Zn2GeSeS3 (Cm)

Zn2GeSeS3 was modelled from Zn2SnSe4 (I-42m; itself a constructed crystal) by replacing 75% of the Se by S in an ordered pattern, then replacing Sn by Ge.

Method
Structure relaxed by HSE06 in our DFT code. Relaxed separately: r2SCAN (our DFT code) and r2SCAN+SOC (our DFT code).

Computing times, on virtual CPUs of a shared AMD EPYC server
Method | k-points | One run
HSE06 (our DFT code) | 6×6×7 | 83 s on 4 CPUs
r2SCAN (our DFT code) | 6×6×7 | 2 min on 1 CPU
r2SCAN+SOC (our DFT code) | 6×6×7 | 1.9 min on 2 CPUs
G0W0@PBEsol (VASP) | 3×3×4 | not given
evGW@r2SCAN (VASP) | 2×2×3 | not given
One run is the wall time to compute the 7-atom cell from scratch, at fixed geometry with those k-points, plus any analysis of its bands, orbitals and charges, which differs between methods.

The formation energy's elemental references include the S8 molecule.

Structure
The crystal is monoclinic (Cm). Its primitive cell in POSCAR format:
Zn2GeSeS3
1.0
-2.8398 2.7756 5.0653
2.7756 -2.8398 5.0653
2.8002 2.8002 -5.0958
Zn S Se Ge
2 3 1 1
Direct
0.2574 0.7483 0.501
0.7483 0.2574 0.501
0.1221 0.6466 0.0054
0.3636 0.3636 0.4854
0.6466 0.1221 0.0054
0.8592 0.8592 0.4926
0.0028 0.0028 0.0092

Properties
Property | Method and value
Band gap (eV) | HSE06 gives 3.29, r2SCAN gives 2.67, r2SCAN+SOC gives 2.64
Formation energy (eV/atom) | HSE06 gives −0.690, r2SCAN gives −0.709, r2SCAN+SOC gives −0.708
Volume per atom (Å³) | HSE06 gives 22.49, r2SCAN gives 22.05, r2SCAN+SOC gives 22.05
Harmonic-mean electron mass (m_e) | r2SCAN gives 0.289, r2SCAN+SOC gives 0.290

In HSE06 the gap is direct. evGW@r2SCAN tends to overestimate gaps. The self-consistent evGW@r2SCAN in the program VASP gives a band gap of 4.08 eV.

Stability
At 0 K, PBEsol in our DFT code finds no imaginary vibration at the zone centre.